Relaxed structures from a DFT study of N on O's site in amorphous InGaZnO4 of low density (4.75 g/cm³)

They can include metastable forms and reference structures, such as a clean host or a free molecule. Learned potentials proposed many of the starting structures, and made any amorphous part.

A periodic cell (Ga24In24NO95Zn24, charge +1), relaxed in r2SCAN:
168
Lattice="13.9184 0 0 0 13.9184 0 0 0 13.9184" pbc="T T T"
O 4.172 0.474 0.014
O 6.322 2.118 0.072
O 1.501 6.221 0.215
In 0.202 4.432 0.371
Ga 10.406 10.709 0.428
O 12.311 11.466 0.426
O 0.659 0.214 0.521
O 9.894 12.523 0.472
O 13.349 8.657 0.608
O 5.797 11.822 0.662
O 11.583 0.722 0.813
In 0.405 10.477 0.819
In 6.065 0.118 1.022
O 8.96 2.739 1.192
O 6.414 5.113 1.232
O 13.005 2.913 1.327
O 10.647 7.129 1.391
In 7.091 10.428 1.359
Ga 13.285 1.101 1.48
Zn 7.104 3.324 1.468
In 10.95 2.925 1.723
In 0.541 7.329 1.826
O 4.597 7.765 1.776
O 7.459 8.499 1.842
O 2.502 12.362 1.936
Zn 9.959 13.826 1.865
O 13.444 5.57 1.955
O 7.91 0.212 2.215
O 1.899 9.01 2.217
O 10.42 10.056 2.174
Zn 12.074 11.362 2.412
In 6.376 6.767 2.494
Zn 11.764 5.981 2.634
In 9.37 8.05 2.731
O 0.004 11.081 2.779
Ga 3.586 8.745 2.93
Ga 3.953 12.174 3.036
O 5.385 13.305 3.017
O 10.679 4.431 3.093
O 7.873 11.449 3.051
O 13.576 0.535 3.182
O 10.568 1.314 3.216
O 6.781 2.688 3.242
O 10.813 12.499 3.235
O 4.575 10.395 3.35
O 8.248 6.347 3.374
In 0.945 12.86 3.519
Ga 7.145 13.055 3.561
In 8.595 1.783 3.705
O 13.626 7.965 3.714
Ga 9.597 11.061 3.702
Zn 0.71 9.549 3.822
Ga 9.599 5.398 4.21
O 5.467 5.713 4.159
O 10.816 6.876 4.189
In 11.894 0.009 4.392
O 9.206 9.322 4.358
O 2.818 12.621 4.512
O 3.618 7.992 4.598
In 6.558 4.08 4.677
Zn 12.036 8.192 4.757
O 7.717 0.189 4.969
Ga 5.378 10.042 5.03
O 13.471 12.675 5.14
O 6.443 8.523 5.21
O 9.174 2.911 5.385
N 8.663 4.281 5.43
O 1.378 10.183 5.514
O 9.746 11.618 5.487
Ga 8.01 9.434 5.725
O 6.872 11.011 5.659
In 5.301 6.87 5.845
O 12.056 9.747 5.81
Ga 2.701 11.496 5.923
O 10.818 0.455 6.109
Zn 13.483 11.059 6.161
Zn 9.194 13.298 6.184
In 2.671 8.603 6.342
O 4.072 10.311 6.257
O 6.357 2.906 6.416
Ga 10.6 10.454 6.653
In 6.56 0.889 6.776
O 5.247 13.059 6.839
O 6.656 5.887 7.169
O 9.134 9.368 7.156
O 3.999 7.32 7.34
Ga 6.687 11.939 7.269
In 7.842 4.161 7.365
O 2.329 12.073 7.603
O 7.886 13.313 7.568
Zn 11.559 0.264 7.691
Zn 3.818 13.18 8.015
O 13.685 11.083 8.057
O 10.669 11.445 8.223
O 2.023 9.009 8.267
Ga 1.445 10.717 8.616
O 6.985 10.681 8.587
O 5.803 1.25 8.69
Zn 8.96 10.445 8.813
Zn 6.029 6.094 8.927
Zn 3.681 8.272 9.045
O 8.062 3.113 9.115
Zn 12.366 11.929 9.128
O 12.345 0.079 9.258
O 5.478 4.308 9.591
Ga 6.298 2.704 9.664
O 3.536 13.841 9.735
Zn 5.555 0.008 10.129
O 4.616 6.906 10.143
O 4.397 9.746 10.082
Ga 6.019 10.559 10.145
O 0.532 2.129 10.199
Zn 2.323 1.307 10.273
Ga 12.705 1.461 10.428
Zn 9.571 2.988 10.368
O 7.276 6.796 10.362
O 1.783 10.984 10.404
O 11.546 2.882 10.522
O 9.528 9.868 10.536
O 9.826 4.974 10.662
O 6.098 12.258 10.815
In 4.011 4.93 10.894
O 2.061 5.623 10.925
O 12.588 11.206 10.905
Zn 2.689 12.586 10.943
O 3.165 2.886 11.056
O 5.926 1.717 11.274
In 1.163 3.781 11.307
Ga 5.876 7.693 11.263
Ga 10.891 10.802 11.307
Ga 8.389 5.796 11.39
O 6.67 9.354 11.472
Zn 0.309 10.525 11.602
In 11.636 4.761 11.655
Zn 3.246 10.045 11.678
O 13.87 8.58 11.781
O 10.277 12.462 11.803
O 2.02 0.22 12.005
O 8.922 2.061 11.976
O 12.921 0.648 12.092
O 13.586 4.914 12.23
In 1.33 7.081 12.239
In 8.639 8.991 12.184
O 3.744 11.797 12.418
Ga 7.316 1.466 12.51
O 7.532 4.555 12.468
O 11.624 6.831 12.501
O 2.942 8.395 12.574
Zn 5.613 12.184 12.69
Ga 0.64 1.111 12.832
In 4.332 2.232 12.806
O 4.567 4.322 12.836
O 8.83 7.027 12.767
O 5.59 6.966 12.929
Ga 12.433 8.392 12.933
O 10.936 9.593 12.855
Zn 8.662 12.493 12.888
O 7.157 13.618 13.03
O 1.211 2.838 13.22
O 1.222 11.341 13.158
In 11.698 13.225 13.202
Zn 9.02 3.482 13.323
Ga 6.074 5.227 13.385
O 10.634 4.541 13.577
Ga 10.313 6.388 13.73
O 8.523 10.465 13.66
In 2.554 12.952 13.835
Zn 4.036 7.697 13.909

A periodic cell (Ga24In24NO95Zn24, charge +1), relaxed in HSE06:
168
Lattice="13.9184 0 0 0 13.9184 0 0 0 13.9184" pbc="T T T"
O 4.184 0.484 0.009
O 6.343 2.109 0.07
O 1.446 6.216 0.211
In 0.139 4.441 0.363
Ga 10.416 10.715 0.432
O 12.306 11.485 0.436
O 0.656 0.239 0.533
O 9.893 12.523 0.484
O 13.351 8.667 0.61
O 5.843 11.816 0.656
In 0.37 10.492 0.8
O 11.597 0.706 0.852
In 6.075 0.109 1.009
O 9 2.737 1.119
O 6.455 5.113 1.222
O 12.971 2.921 1.357
O 10.606 7.115 1.382
In 7.126 10.43 1.363
Ga 13.293 1.121 1.504
Zn 7.161 3.314 1.462
In 10.933 2.898 1.771
In 0.526 7.326 1.824
O 4.618 7.758 1.795
O 7.458 8.502 1.846
O 13.415 5.582 1.945
O 2.507 12.398 1.94
Zn 9.941 13.823 1.881
O 7.898 0.227 2.224
O 1.91 8.973 2.224
O 10.42 10.064 2.178
Zn 12.072 11.36 2.425
In 6.386 6.752 2.491
Zn 11.728 5.967 2.621
In 9.36 8.044 2.733
O 0.017 11.084 2.761
Ga 3.588 8.723 2.943
O 7.877 11.462 3.049
Ga 3.945 12.174 3.044
O 5.382 13.294 3.002
O 10.646 4.424 3.099
O 13.585 0.543 3.202
O 10.544 1.307 3.24
O 6.847 2.708 3.247
O 10.813 12.497 3.252
O 8.24 6.361 3.393
O 4.549 10.392 3.37
In 0.943 12.862 3.517
Ga 7.137 13.062 3.553
O 13.641 7.952 3.716
Ga 9.591 11.055 3.706
In 8.597 1.76 3.786
Zn 0.724 9.54 3.797
Ga 9.585 5.401 4.223
O 5.481 5.702 4.166
O 10.804 6.869 4.195
O 9.176 9.319 4.343
In 11.902 13.917 4.389
O 2.803 12.61 4.514
O 3.612 7.976 4.609
In 6.562 4.075 4.678
Zn 12.067 8.144 4.778
O 7.711 0.168 4.978
Ga 5.365 10.03 5.04
O 13.464 12.653 5.118
O 6.423 8.514 5.234
O 9.188 2.935 5.412
N 8.659 4.28 5.441
O 1.377 10.16 5.505
O 9.746 11.589 5.492
Ga 7.997 9.419 5.723
O 6.858 10.992 5.672
In 5.286 6.858 5.843
O 12.051 9.713 5.823
Ga 2.684 11.476 5.915
O 10.83 0.447 6.097
Zn 13.478 11.033 6.153
Zn 9.212 13.27 6.199
In 2.669 8.593 6.344
O 4.055 10.3 6.254
O 6.371 2.876 6.39
Ga 10.593 10.416 6.652
In 6.554 0.874 6.79
O 5.251 13.061 6.869
O 9.123 9.336 7.148
O 6.616 5.853 7.163
In 7.822 4.159 7.349
O 3.984 7.305 7.331
Ga 6.689 11.934 7.272
O 2.324 12.065 7.588
O 7.885 13.31 7.561
Zn 11.6 0.353 7.673
O 13.694 11.099 8.046
Zn 3.782 13.2 8.003
O 10.665 11.406 8.214
O 2.02 9.009 8.257
Ga 1.443 10.715 8.61
O 6.99 10.689 8.595
O 5.815 1.25 8.695
Zn 8.967 10.413 8.813
Zn 5.993 6.059 8.926
Zn 3.67 8.252 9.044
O 8.04 3.143 9.099
Zn 12.354 11.933 9.103
O 12.364 0.11 9.239
O 5.427 4.281 9.59
Ga 6.292 2.706 9.665
O 3.52 13.852 9.734
Zn 5.537 0.014 10.137
O 4.414 9.71 10.095
Ga 6.019 10.552 10.142
O 0.53 2.149 10.219
O 4.601 6.885 10.158
Zn 2.323 1.325 10.303
Zn 9.573 3.005 10.331
O 7.26 6.781 10.329
Ga 12.704 1.476 10.434
O 1.799 10.986 10.394
O 11.547 2.898 10.488
O 9.834 5.002 10.606
O 9.537 9.887 10.554
O 6.062 12.247 10.812
In 4.001 4.917 10.917
O 12.589 11.186 10.868
O 2.061 5.617 10.968
Zn 2.683 12.596 10.956
O 3.154 2.89 11.122
Ga 5.881 7.685 11.241
O 5.93 1.723 11.277
In 1.149 3.788 11.337
Ga 10.907 10.81 11.319
Ga 8.403 5.816 11.352
O 6.684 9.341 11.454
In 11.63 4.793 11.604
Zn 0.315 10.546 11.587
Zn 3.256 10.05 11.676
O 13.911 8.59 11.801
O 10.306 12.468 11.828
O 8.911 2.069 11.93
O 1.992 0.217 12.018
O 12.9 0.662 12.102
O 13.552 4.895 12.22
In 8.638 9.012 12.177
In 1.368 7.102 12.261
O 7.561 4.584 12.447
O 3.727 11.805 12.438
Ga 7.327 1.465 12.502
O 11.636 6.865 12.477
O 2.968 8.406 12.602
O 8.851 7.056 12.714
Zn 5.602 12.179 12.693
Ga 0.62 1.119 12.84
In 4.374 2.246 12.826
O 4.608 4.327 12.837
O 5.623 6.973 12.918
Ga 12.455 8.407 12.922
O 10.965 9.615 12.862
Zn 8.676 12.498 12.894
O 7.166 13.62 13.018
O 1.149 2.85 13.237
O 1.205 11.364 13.167
In 11.693 13.245 13.23
Zn 9.064 3.491 13.268
Ga 6.113 5.237 13.378
O 10.638 4.588 13.504
Ga 10.321 6.417 13.692
O 8.54 10.46 13.661
In 2.545 12.973 13.842
Zn 4.101 7.721 13.913

A periodic cell (Ga24In24NO95Zn24, net moment 1 μB), relaxed in r2SCAN:
168
Lattice="13.9184 0 0 0 13.9184 0 0 0 13.9184" pbc="T T T"
O 4.168 0.513 0.018
O 6.355 2.181 0.101
O 1.53 6.219 0.275
In 0.145 4.441 0.426
Ga 10.335 10.753 0.425
O 12.223 11.511 0.441
O 9.773 12.572 0.513
O 5.823 11.834 0.597
O 0.621 0.258 0.667
O 13.258 8.664 0.69
In 0.34 10.489 0.783
In 6.052 0.137 0.982
O 11.492 0.734 0.997
O 9.011 2.653 0.964
O 6.648 5.15 1.128
O 10.421 7.151 1.227
In 7.049 10.4 1.323
O 12.904 2.953 1.426
Ga 13.229 1.155 1.587
Zn 7.302 3.353 1.556
O 4.618 7.785 1.675
In 0.594 7.35 1.825
O 7.438 8.469 1.818
In 10.833 2.845 1.859
O 13.388 5.646 1.937
O 2.433 12.351 1.932
Zn 9.759 13.898 1.946
O 1.911 9.104 2.111
O 10.357 10.088 2.175
O 7.773 0.314 2.313
Zn 11.621 6.01 2.294
In 6.376 6.73 2.447
Zn 12.003 11.46 2.416
In 9.336 8.089 2.711
O 13.851 11.096 2.74
Ga 3.589 8.765 2.813
O 7.831 11.446 2.99
Ga 3.871 12.171 3.039
O 5.294 13.293 2.959
O 10.682 4.485 3.087
O 10.7 12.567 3.215
O 13.455 0.575 3.299
O 4.556 10.405 3.303
O 10.342 1.395 3.455
O 7.266 3.187 3.466
In 0.847 12.885 3.51
Ga 7.027 12.995 3.54
O 8.256 6.338 3.556
Zn 0.798 9.639 3.745
Ga 9.529 11.075 3.711
O 0.011 7.927 3.802
O 5.493 5.699 4.04
O 10.928 7.038 3.961
In 8.418 1.669 4.183
Ga 9.814 5.564 4.257
O 9.098 9.318 4.343
O 3.542 8.069 4.515
O 2.741 12.655 4.503
In 11.762 13.881 4.515
Zn 12.277 8.128 4.676
In 7.074 4.625 4.938
Ga 5.291 9.966 5.002
O 7.561 13.862 5.03
O 13.359 12.579 5.084
O 6.322 8.432 5.225
O 1.329 10.253 5.492
O 9.919 11.513 5.47
O 6.826 10.907 5.614
In 5.03 6.797 5.724
Ga 7.907 9.3 5.709
N 9.129 4.79 5.818
O 12.133 9.534 5.906
Ga 2.649 11.552 5.935
O 7.68 2.434 6.144
O 4.006 10.342 6.223
Zn 13.415 11.022 6.168
O 10.766 0.415 6.25
In 2.546 8.653 6.296
Ga 10.597 10.203 6.588
O 6.381 5.527 6.737
Zn 9.684 12.849 6.846
In 6.861 0.669 6.912
O 5.334 13.013 7.002
O 9.08 9.23 7.119
O 3.783 7.304 7.246
Ga 6.686 11.768 7.246
In 8.838 3.562 7.493
O 2.308 12.127 7.622
O 8.001 12.993 7.698
Zn 11.243 1.03 7.943
O 13.636 11.17 8.046
O 10.599 11.389 8.089
Zn 3.851 13.097 8.109
O 1.947 9.068 8.245
O 10.111 2.392 8.508
O 6.933 10.481 8.532
Zn 6.385 5.478 8.63
Ga 1.382 10.768 8.623
O 6.082 1.293 8.706
Zn 8.909 10.36 8.765
Zn 3.608 8.249 8.998
Zn 12.298 12.124 9.022
O 12.302 0.19 9.229
O 7.711 3.866 9.202
O 5.07 4.205 9.38
Ga 6.23 2.838 9.667
O 3.638 13.881 9.802
O 4.275 9.861 9.949
Zn 5.668 0.049 10.143
O 7.189 6.571 10.079
Ga 5.954 10.516 10.083
O 4.443 6.974 10.191
O 0.606 2.083 10.258
Zn 2.401 1.323 10.379
Zn 9.874 2.855 10.353
O 1.733 11.053 10.406
Ga 12.797 1.396 10.518
O 9.964 4.905 10.547
O 9.516 9.933 10.507
O 12.54 11.214 10.755
O 6.129 12.221 10.763
O 11.823 2.904 10.863
In 3.946 5.013 10.873
O 1.976 5.62 10.928
Zn 2.711 12.604 10.958
Ga 8.392 5.625 11.078
Ga 5.922 7.547 11.063
O 3.126 2.914 11.208
O 5.929 1.799 11.267
O 6.656 9.237 11.287
Ga 10.883 10.857 11.293
In 1.107 3.778 11.368
Zn 3.207 10.012 11.6
Zn 0.235 10.617 11.579
In 11.716 4.863 11.667
O 10.26 12.496 11.847
O 8.958 2.025 11.864
O 13.876 8.655 11.88
O 2 0.199 12.079
In 8.594 9.014 12.106
O 12.94 0.536 12.177
O 7.577 4.495 12.311
O 13.647 5.081 12.317
In 1.288 7.068 12.282
O 11.562 6.939 12.418
O 8.745 6.995 12.444
O 3.735 11.763 12.42
Ga 7.34 1.559 12.502
O 2.891 8.419 12.59
Zn 5.61 12.181 12.63
In 4.392 2.312 12.848
O 4.639 4.402 12.798
O 5.71 6.974 12.822
O 10.907 9.653 12.85
Ga 0.623 1.074 12.938
Zn 8.61 12.533 12.866
Ga 12.398 8.445 12.966
O 7.12 13.686 12.974
Zn 9.133 3.488 13.165
O 1.139 11.421 13.155
O 1.072 2.839 13.276
Ga 6.203 5.24 13.3
In 11.594 13.301 13.309
O 10.619 4.655 13.507
Ga 10.153 6.455 13.525
O 8.47 10.459 13.614
Zn 4.143 7.694 13.766
In 2.572 12.935 13.844

A periodic cell (Ga24In24NO95Zn24, net moment 1 μB), relaxed in HSE06:
168
Lattice="13.9184 0 0 0 13.9184 0 0 0 13.9184" pbc="T T T"
O 6.365 2.174 0.085
O 1.499 6.222 0.266
In 0.115 4.447 0.42
Ga 10.354 10.754 0.426
O 12.227 11.53 0.459
O 9.781 12.566 0.526
O 5.871 11.822 0.579
O 0.613 0.282 0.68
O 13.279 8.68 0.675
In 0.324 10.508 0.782
In 6.052 0.13 0.952
O 11.494 0.732 1.024
O 9.023 2.706 0.995
O 6.618 5.155 1.128
O 10.416 7.134 1.249
In 7.093 10.403 1.317
O 12.882 2.962 1.446
Ga 13.228 1.173 1.607
Zn 7.291 3.365 1.567
O 4.627 7.798 1.684
In 0.585 7.353 1.814
O 7.439 8.474 1.823
In 10.826 2.835 1.912
O 13.381 5.655 1.922
O 2.429 12.372 1.923
Zn 9.762 13.882 1.969
O 1.914 9.082 2.12
O 10.353 10.093 2.179
O 7.758 0.314 2.289
Zn 11.619 5.997 2.327
In 6.373 6.734 2.436
Zn 11.999 11.451 2.434
In 9.33 8.079 2.714
O 13.861 11.101 2.735
Ga 3.587 8.755 2.825
O 5.279 13.283 2.917
O 7.829 11.455 2.987
Ga 3.857 12.169 3.034
O 10.698 4.47 3.136
O 10.702 12.56 3.246
O 13.458 0.579 3.314
O 4.53 10.406 3.325
O 10.313 1.387 3.481
O 7.242 3.189 3.484
O 8.253 6.328 3.542
In 0.841 12.888 3.51
Ga 7.006 13.001 3.508
Zn 0.794 9.625 3.731
Ga 9.516 11.067 3.719
O 13.914 7.916 3.785
O 5.495 5.723 4.032
O 10.912 7.034 3.987
In 8.382 1.663 4.175
Ga 9.803 5.564 4.266
O 9.064 9.309 4.328
O 3.527 8.056 4.521
O 2.724 12.645 4.495
In 11.773 13.877 4.522
Zn 12.288 8.093 4.707
In 7.056 4.644 4.929
Ga 5.283 9.962 5.012
O 7.498 13.876 4.998
O 13.358 12.563 5.067
O 6.304 8.43 5.254
O 1.326 10.23 5.485
O 9.896 11.478 5.479
O 6.817 10.891 5.628
In 5.012 6.791 5.721
Ga 7.897 9.291 5.713
N 9.096 4.794 5.821
O 12.126 9.517 5.919
Ga 2.632 11.534 5.92
O 7.709 2.398 6.145
O 3.989 10.332 6.216
Zn 13.414 11.009 6.167
O 10.826 0.373 6.273
In 2.544 8.648 6.298
Ga 10.59 10.18 6.595
O 6.344 5.51 6.72
In 6.848 0.663 6.898
Zn 9.712 12.828 6.857
O 5.337 13.008 7.018
O 9.077 9.2 7.116
O 3.759 7.286 7.232
Ga 6.699 11.776 7.244
In 8.841 3.542 7.474
O 2.301 12.122 7.599
O 8.008 13.011 7.662
Zn 11.291 1.078 7.934
O 13.647 11.181 8.041
O 10.601 11.366 8.088
Zn 3.821 13.126 8.08
O 1.946 9.068 8.236
O 10.16 2.443 8.486
O 6.951 10.502 8.537
Zn 6.391 5.453 8.622
Ga 1.387 10.766 8.615
O 6.062 1.284 8.683
Zn 8.922 10.329 8.77
Zn 3.606 8.224 8.992
Zn 12.312 12.132 9.023
O 12.313 0.207 9.237
O 7.702 3.832 9.162
O 5.063 4.189 9.376
Ga 6.22 2.823 9.64
O 3.611 13.886 9.788
O 4.292 9.825 9.953
Zn 5.642 0.047 10.129
O 7.197 6.559 10.075
Ga 5.956 10.508 10.072
O 4.449 6.95 10.192
O 0.596 2.103 10.276
Zn 9.874 2.882 10.337
Zn 2.389 1.336 10.389
O 1.746 11.052 10.394
Ga 12.79 1.408 10.535
O 9.97 4.936 10.534
O 9.531 9.945 10.524
O 12.546 11.204 10.745
O 6.096 12.212 10.752
O 11.813 2.911 10.87
In 3.945 4.997 10.861
O 1.984 5.611 10.954
Ga 5.928 7.537 11.049
Zn 2.703 12.613 10.965
Ga 8.415 5.66 11.096
O 5.932 1.796 11.25
O 3.12 2.913 11.236
O 6.67 9.225 11.265
Ga 10.9 10.863 11.311
In 1.107 3.782 11.389
Zn 3.216 10.015 11.593
Zn 0.248 10.617 11.567
In 11.711 4.87 11.658
O 8.949 2.05 11.858
O 13.906 8.647 11.876
O 10.29 12.5 11.876
O 1.978 0.198 12.09
In 8.591 9.027 12.094
O 12.927 0.555 12.199
O 7.605 4.533 12.325
O 13.631 5.06 12.311
In 1.322 7.077 12.287
O 8.779 7.03 12.441
O 11.583 6.95 12.425
O 3.722 11.77 12.43
Ga 7.34 1.557 12.482
O 2.914 8.42 12.592
Zn 5.601 12.172 12.623
In 4.415 2.319 12.843
O 4.666 4.399 12.77
O 5.73 6.983 12.813
O 10.946 9.67 12.856
Zn 8.629 12.544 12.878
Ga 0.613 1.085 12.95
Ga 12.425 8.452 12.951
O 7.13 13.688 12.956
Zn 9.146 3.493 13.177
O 1.13 11.428 13.164
O 1.046 2.85 13.29
Ga 6.212 5.249 13.292
In 11.602 13.314 13.337
O 10.62 4.679 13.48
Ga 10.178 6.473 13.529
O 8.497 10.447 13.61
Zn 4.18 7.715 13.766
In 2.564 12.946 13.841
O 4.175 0.518 13.915

A periodic cell (Ga24In24NO95Zn24, charge -1), relaxed in r2SCAN:
168
Lattice="13.9184 0 0 0 13.9184 0 0 0 13.9184" pbc="T T T"
O 4.149 0.497 0.015
O 6.337 2.16 0.078
O 1.538 6.204 0.26
In 0.17 4.437 0.405
Ga 10.36 10.736 0.445
O 12.262 11.5 0.443
O 9.828 12.561 0.514
O 0.635 0.225 0.607
O 5.806 11.792 0.625
O 13.289 8.644 0.669
In 0.333 10.479 0.79
O 11.542 0.726 0.944
O 9.018 2.58 0.881
In 6.034 0.102 0.957
O 6.657 5.062 1.171
O 10.471 7.203 1.237
O 12.954 2.938 1.377
In 7.079 10.42 1.418
Ga 13.268 1.141 1.55
Zn 7.332 3.211 1.615
In 10.862 2.849 1.718
O 4.625 7.735 1.713
In 0.605 7.343 1.83
Zn 9.76 0.04 1.924
O 13.422 5.628 1.944
O 7.438 8.463 1.881
O 2.502 12.385 1.96
O 7.795 0.262 2.091
O 1.926 9.073 2.151
O 10.407 10.089 2.198
Zn 11.664 6.042 2.33
Zn 12.031 11.495 2.419
In 6.402 6.667 2.474
O 13.884 11.11 2.75
In 9.337 8.017 2.768
Ga 3.613 8.743 2.843
O 10.632 4.512 2.865
O 5.38 13.32 3.027
O 7.865 11.506 3.059
Ga 3.954 12.196 3.062
O 10.726 12.599 3.211
O 13.536 0.583 3.262
O 4.588 10.397 3.312
O 10.431 1.435 3.367
O 7.256 2.999 3.494
In 0.905 12.881 3.522
Ga 7.189 13.184 3.506
O 8.265 6.297 3.573
Ga 9.575 11.069 3.7
O 13.829 7.952 3.77
Zn 0.778 9.62 3.766
O 10.904 6.92 4.039
O 5.497 5.649 4.078
Ga 9.784 5.377 4.234
O 9.135 9.318 4.343
In 11.812 0.027 4.457
In 8.815 2.076 4.547
O 3.556 8.02 4.53
O 2.794 12.656 4.524
Zn 12.185 8.132 4.698
O 7.86 0.091 4.999
In 7.02 4.478 4.959
Ga 5.354 9.988 4.999
O 13.385 12.629 5.091
O 6.365 8.441 5.213
N 9.179 4.145 5.48
O 1.359 10.247 5.495
O 9.957 11.534 5.465
O 6.874 10.905 5.65
In 5.115 6.795 5.749
Ga 7.956 9.296 5.72
O 12.118 9.59 5.879
Ga 2.693 11.533 5.939
O 10.652 0.588 6.092
O 4.05 10.32 6.217
Zn 13.432 11.046 6.157
O 7.305 2.503 6.292
In 2.6 8.639 6.301
Zn 9.3 13.109 6.262
Ga 10.623 10.288 6.662
O 6.495 5.556 6.752
In 6.714 0.669 6.88
O 5.292 12.965 6.941
O 9.108 9.252 7.131
O 3.853 7.303 7.266
Ga 6.682 11.755 7.278
In 8.763 3.576 7.44
O 2.339 12.09 7.628
O 7.966 13.036 7.619
Zn 11.086 0.923 7.898
O 13.656 11.175 8.041
Zn 3.862 13.094 8.122
O 1.965 9.039 8.239
O 10.645 11.286 8.222
O 9.948 2.286 8.472
Zn 6.411 5.458 8.644
O 6.955 10.492 8.573
Ga 1.392 10.74 8.618
O 5.992 1.234 8.735
Zn 8.941 10.378 8.794
Zn 3.633 8.225 9.012
Zn 12.284 12.097 9.028
O 12.248 0.181 9.162
O 7.701 3.849 9.218
O 5.067 4.194 9.367
Ga 6.214 2.803 9.64
O 3.619 13.843 9.812
O 4.281 9.834 9.963
O 7.18 6.573 10.108
Ga 5.962 10.483 10.113
Zn 5.647 0.025 10.202
O 0.591 2.061 10.229
O 4.426 6.963 10.25
Zn 9.812 2.847 10.29
Zn 2.39 1.299 10.369
Ga 12.761 1.386 10.45
O 1.736 11.007 10.407
O 9.943 4.903 10.551
O 9.483 9.899 10.558
O 11.788 2.896 10.786
O 12.543 11.216 10.789
O 6.107 12.188 10.782
In 3.949 4.984 10.875
O 1.974 5.6 10.916
Zn 2.703 12.564 10.964
Ga 8.386 5.633 11.11
Ga 5.914 7.52 11.117
O 3.123 2.893 11.187
O 5.916 1.788 11.27
In 1.101 3.756 11.34
O 6.638 9.217 11.346
Ga 10.873 10.833 11.287
Zn 3.216 9.987 11.62
Zn 0.237 10.591 11.584
In 11.697 4.827 11.66
O 8.934 2.016 11.826
O 10.252 12.475 11.841
O 13.876 8.625 11.859
O 1.995 0.169 12.053
O 12.93 0.527 12.116
In 8.581 8.999 12.173
O 7.554 4.492 12.314
O 13.635 5.045 12.296
In 1.304 7.056 12.27
O 11.573 6.906 12.437
O 3.733 11.741 12.432
Ga 7.337 1.532 12.5
O 8.759 6.977 12.491
O 2.902 8.401 12.62
Zn 5.615 12.121 12.654
In 4.39 2.293 12.842
O 4.618 4.385 12.812
Ga 0.612 1.057 12.882
O 5.719 6.938 12.874
O 10.922 9.642 12.865
Zn 8.625 12.533 12.906
O 7.107 13.649 12.937
Ga 12.402 8.424 12.961
Zn 9.095 3.485 13.128
O 1.083 2.813 13.243
O 1.161 11.385 13.161
In 11.616 13.272 13.278
Ga 6.192 5.19 13.351
O 10.613 4.622 13.507
Ga 10.178 6.433 13.569
O 8.48 10.445 13.679
Zn 4.147 7.666 13.803
In 2.562 12.927 13.85
